Relaxed structures from a DFT study of one Co atom on free-standing pristine monolayer h-BN

They can include metastable forms and reference structures, such as a clean host or a free molecule. Learned potentials proposed many of the starting structures, and made any amorphous part.

A slab (B36CoN36, net moment 1 μB), relaxed in r2SCAN+rVV10:
73
Lattice="14.9964 0 0 -7.4982 12.9873 0 0 0 14" pbc="T T F"
N 1.253 0.721 5.903
N 3.75 0.722 5.877
N 6.247 0.722 5.873
N 8.745 0.722 5.877
N 11.242 0.721 5.902
B 2.503 1.444 5.889
B 4.999 1.444 5.876
B 7.496 1.444 5.876
B 9.991 1.444 5.889
N 0 2.89 5.903
N 2.499 2.887 5.887
N 4.998 2.886 5.878
N 7.497 2.886 5.878
N 9.995 2.887 5.887
N 12.494 2.89 5.903
B -1.251 3.612 5.899
B 1.252 3.611 5.889
B 3.749 3.608 5.881
B 6.247 3.608 5.878
B 8.745 3.608 5.881
B 11.242 3.611 5.889
N -1.251 5.052 5.88
N 1.249 5.052 5.877
N 3.748 5.051 5.877
N 6.247 5.051 5.878
N 8.746 5.051 5.877
N 11.245 5.052 5.877
B -2.501 5.774 5.877
B 0 5.774 5.877
B 2.499 5.773 5.876
B 4.998 5.772 5.878
B 7.497 5.772 5.878
B 9.995 5.773 5.876
N -2.501 7.215 5.871
N -0.001 7.215 5.871
N 2.498 7.215 5.873
N 4.998 7.215 5.877
N 7.497 7.215 5.877
N 9.996 7.215 5.873
B -3.75 7.937 5.872
B -1.251 7.937 5.871
B 1.249 7.937 5.872
B 3.748 7.935 5.876
B 6.247 7.935 5.881
B 8.747 7.935 5.876
N -3.75 9.38 5.871
N -1.251 9.38 5.87
N 1.248 9.38 5.871
N 3.747 9.378 5.877
N 6.247 9.379 5.887
N 8.748 9.378 5.876
B -4.999 10.1 5.877
B -2.5 10.101 5.871
B -0.001 10.101 5.871
B 2.498 10.1 5.877
B 4.996 10.096 5.889
B 7.499 10.096 5.888
N -4.999 11.544 5.879
N -2.5 11.544 5.871
N -0.001 11.544 5.872
N 2.497 11.544 5.88
N 4.995 11.541 5.902
N 7.5 11.541 5.902
B -6.246 12.264 5.898
B -3.749 12.266 5.877
B -1.251 12.266 5.872
B 1.247 12.266 5.877
B 3.744 12.264 5.899
N 13.745 0.721 6.01
B 0.017 1.454 5.958
B 12.477 1.454 5.957
B 6.247 12.244 5.956
Co 13.748 0.722 8.13

A slab (B36CoN36, net moment 1 μB), relaxed in r2SCAN+rVV10:
73
Lattice="14.9964 0 0 -7.4982 12.9873 0 0 0 14" pbc="T T F"
N 1.25 0.743 6.078
N 3.749 0.742 6.119
N 6.248 0.742 6.134
N 8.746 0.742 6.135
N 11.244 0.742 6.12
N 13.744 0.743 6.079
B -0.001 1.48 6.097
B 2.508 1.469 6.114
B 5 1.464 6.133
B 7.497 1.464 6.14
B 9.994 1.464 6.134
B 12.486 1.469 6.115
N -0.001 2.917 6.091
N 2.499 2.907 6.12
N 4.998 2.906 6.139
N 7.497 2.906 6.145
N 9.996 2.906 6.14
N 12.495 2.907 6.121
B -1.252 3.633 6.112
B 1.25 3.633 6.112
B 3.75 3.629 6.134
B 6.248 3.628 6.145
B 8.746 3.628 6.145
B 11.244 3.629 6.135
N -1.252 5.073 6.121
N 1.249 5.073 6.121
N 3.748 5.071 6.135
N 6.247 5.07 6.145
N 8.746 5.071 6.145
N 11.245 5.071 6.136
B -2.502 5.793 6.13
B -0.001 5.794 6.123
B 2.499 5.793 6.13
B 4.998 5.792 6.14
B 7.497 5.792 6.144
B 9.996 5.792 6.14
N -2.501 7.235 6.129
N -0.001 7.236 6.126
N 2.498 7.235 6.13
N 4.997 7.234 6.134
N 7.497 7.235 6.136
N 9.996 7.234 6.133
B -3.75 7.955 6.128
B -1.251 7.957 6.127
B 1.248 7.957 6.128
B 3.747 7.955 6.129
B 6.247 7.954 6.131
B 8.747 7.954 6.131
N -3.749 9.398 6.117
N -1.251 9.399 6.125
N 1.248 9.399 6.125
N 3.746 9.398 6.118
N 6.246 9.398 6.115
N 8.747 9.398 6.115
B -4.996 10.117 6.107
B -2.499 10.12 6.12
B -0.001 10.121 6.127
B 2.497 10.12 6.121
B 4.994 10.118 6.108
B 7.497 10.11 6.109
N -4.991 11.559 6.085
N -2.498 11.564 6.118
N -0.001 11.564 6.129
N 2.495 11.564 6.119
N 4.988 11.559 6.086
N 7.497 11.562 6.074
B -6.235 12.277 6.094
B -3.745 12.284 6.108
B -1.25 12.286 6.129
B 1.247 12.286 6.129
B 3.743 12.284 6.11
B 6.232 12.277 6.095
Co 0.002 0.013 7.926

A slab (B36CoN36, net moment 1 μB), relaxed in r2SCAN+rVV10:
73
Lattice="14.9964 0 0 -7.4982 12.9873 0 0 0 14" pbc="T T F"
N 1.24 0.705 6.077
N 3.748 0.702 6.088
N 6.241 0.706 6.121
N 8.738 0.707 6.132
N 11.235 0.706 6.122
N 13.728 0.702 6.089
B -0.024 1.42 6.095
B 2.504 1.42 6.094
B 4.994 1.427 6.111
B 7.49 1.429 6.132
B 9.986 1.429 6.132
B 12.482 1.427 6.112
N -0.012 2.872 6.075
N 2.491 2.872 6.075
N 4.99 2.871 6.119
N 7.489 2.871 6.137
N 9.987 2.871 6.137
N 12.486 2.871 6.12
B -1.269 3.599 6.112
B 1.24 3.61 6.093
B 3.749 3.598 6.112
B 6.241 3.594 6.134
B 8.738 3.593 6.142
B 11.235 3.594 6.135
N -1.26 5.037 6.119
N 1.24 5.046 6.087
N 3.74 5.037 6.119
N 6.239 5.036 6.14
N 8.738 5.036 6.147
N 11.237 5.036 6.14
B -2.511 5.759 6.135
B -0.011 5.763 6.111
B 2.491 5.763 6.11
B 4.991 5.759 6.134
B 7.489 5.758 6.147
B 9.987 5.758 6.147
N -2.51 7.201 6.137
N -0.011 7.203 6.121
N 2.49 7.203 6.121
N 4.989 7.201 6.137
N 7.489 7.2 6.147
N 9.988 7.2 6.147
B -3.759 7.922 6.142
B -1.26 7.923 6.132
B 1.24 7.924 6.124
B 3.74 7.923 6.131
B 6.239 7.922 6.142
B 8.738 7.921 6.147
N -3.759 9.364 6.138
N -1.259 9.365 6.132
N 1.24 9.366 6.129
N 3.739 9.365 6.132
N 6.239 9.364 6.138
N 8.738 9.364 6.141
B -5.008 10.084 6.136
B -2.509 10.085 6.132
B -0.01 10.087 6.13
B 2.49 10.087 6.13
B 4.988 10.085 6.132
B 7.488 10.084 6.136
N -5.008 11.528 6.121
N -2.507 11.528 6.122
N -0.009 11.529 6.129
N 2.489 11.529 6.129
N 4.987 11.528 6.122
N 7.488 11.528 6.121
B -6.258 12.24 6.114
B -3.755 12.247 6.112
B 6.235 12.247 6.112
B -1.258 12.25 6.124
B 1.24 12.251 6.131
B 3.738 12.25 6.125
Co 1.238 2.151 7.925
